Relaxed surfaces of WCo3 (P63/mmc)

Miller indices refer to the conventional cell with roughly a = 5.1 Å, c = 4.1 Å. A slab's termination, or an adsorbate's site, needn't be the most stable one. Unless it was free, the lattice is the bulk crystal's, which may come from another functional.

A (0001) slab with OH added as an adsorbate (Co24HOW8, net moment 0.4 μB), relaxed in RPBE with the first 16 atoms held:
34
Lattice="5.1423 0 0 0 8.8925 0 0 0 20.9289" pbc="T T F"
Co 1.3 0.746 6.11
Co 3.843 0.746 6.11
Co 2.571 2.976 6.119
Co 1.271 5.192 6.11
Co 3.871 5.192 6.11
Co 0 7.422 6.119
W 0 2.955 6.246
W 2.571 7.401 6.246
W 2.571 1.492 8.116
W 0 5.938 8.116
Co 0 1.439 8.182
Co 1.308 3.727 8.18
Co 3.834 3.727 8.18
Co 2.571 5.886 8.182
Co 1.263 8.173 8.18
Co 3.88 8.173 8.18
Co 1.26 0.717 10.238
Co 3.88 0.717 10.239
Co 2.571 3.011 10.24
W 0 2.95 10.279
Co 1.29 5.171 10.257
Co 3.858 5.177 10.273
W 2.569 7.397 10.266
Co 5.141 7.432 10.262
W 2.568 1.49 12.173
Co 5.139 1.461 12.284
Co 1.276 3.687 12.286
Co 3.859 3.688 12.284
Co 2.559 5.912 12.259
Co 1.302 8.152 12.275
Co 3.832 8.153 12.275
W 5.134 5.937 12.449
O 0 5.984 14.381
H 4.324 5.98 14.905

A (0001) slab with OH added as an adsorbate (Co24HOW8, net moment 0.1 μB), relaxed in RPBE with the first 16 atoms held:
34
Lattice="5.1423 0 0 0 8.8925 0 0 0 20.9289" pbc="T T F"
Co 1.3 0.746 6.11
Co 3.843 0.746 6.11
Co 2.571 2.976 6.119
Co 1.271 5.192 6.11
Co 3.871 5.192 6.11
Co 0 7.422 6.119
W 0 2.955 6.246
W 2.571 7.401 6.246
W 2.571 1.492 8.116
W 0 5.938 8.116
Co 0 1.439 8.182
Co 1.308 3.727 8.18
Co 3.834 3.727 8.18
Co 2.571 5.886 8.182
Co 1.263 8.173 8.18
Co 3.88 8.173 8.18
Co 3.91 0.717 10.246
Co 3.827 5.168 10.233
Co 0.002 7.451 10.236
Co 1.271 0.725 10.26
Co 2.562 2.985 10.253
W 5.124 2.957 10.292
Co 1.313 5.148 10.266
W 2.572 7.405 10.296
W 2.605 1.471 12.225
W 0 5.938 12.168
Co 5.08 1.488 12.344
Co 1.237 3.73 12.342
Co 3.834 3.748 12.267
Co 2.577 5.93 12.298
Co 1.291 8.123 12.293
Co 3.837 8.148 12.304
O 1.272 2.199 13.7
H 1.161 2.213 14.662

A (0001) slab with OH added as an adsorbate (Co24HOW8, net moment 0.5 μB), relaxed in RPBE with the first 16 atoms held:
34
Lattice="5.1423 0 0 0 8.8925 0 0 0 20.9289" pbc="T T F"
Co 1.3 0.746 6.11
Co 3.843 0.746 6.11
Co 2.571 2.976 6.119
Co 1.271 5.192 6.11
Co 3.871 5.192 6.11
Co 0 7.422 6.119
W 0 2.955 6.246
W 2.571 7.401 6.246
W 2.571 1.492 8.116
W 0 5.938 8.116
Co 0 1.439 8.182
Co 1.308 3.727 8.18
Co 3.834 3.727 8.18
Co 2.571 5.886 8.182
Co 1.263 8.173 8.18
Co 3.88 8.173 8.18
Co 3.874 0.719 10.225
Co 3.826 5.17 10.236
Co 0 7.454 10.244
Co 1.268 0.725 10.258
W 0.004 2.965 10.298
Co 2.566 2.978 10.272
Co 1.315 5.148 10.271
W 2.572 7.408 10.292
Co 5.072 1.443 12.244
W 0.008 5.941 12.173
W 2.535 1.47 12.285
Co 3.885 3.748 12.271
Co 2.583 5.95 12.29
Co 1.295 8.154 12.305
Co 3.829 8.156 12.304
Co 1.296 3.731 12.378
O 1.988 2.557 13.958
H 1.261 2.224 14.513
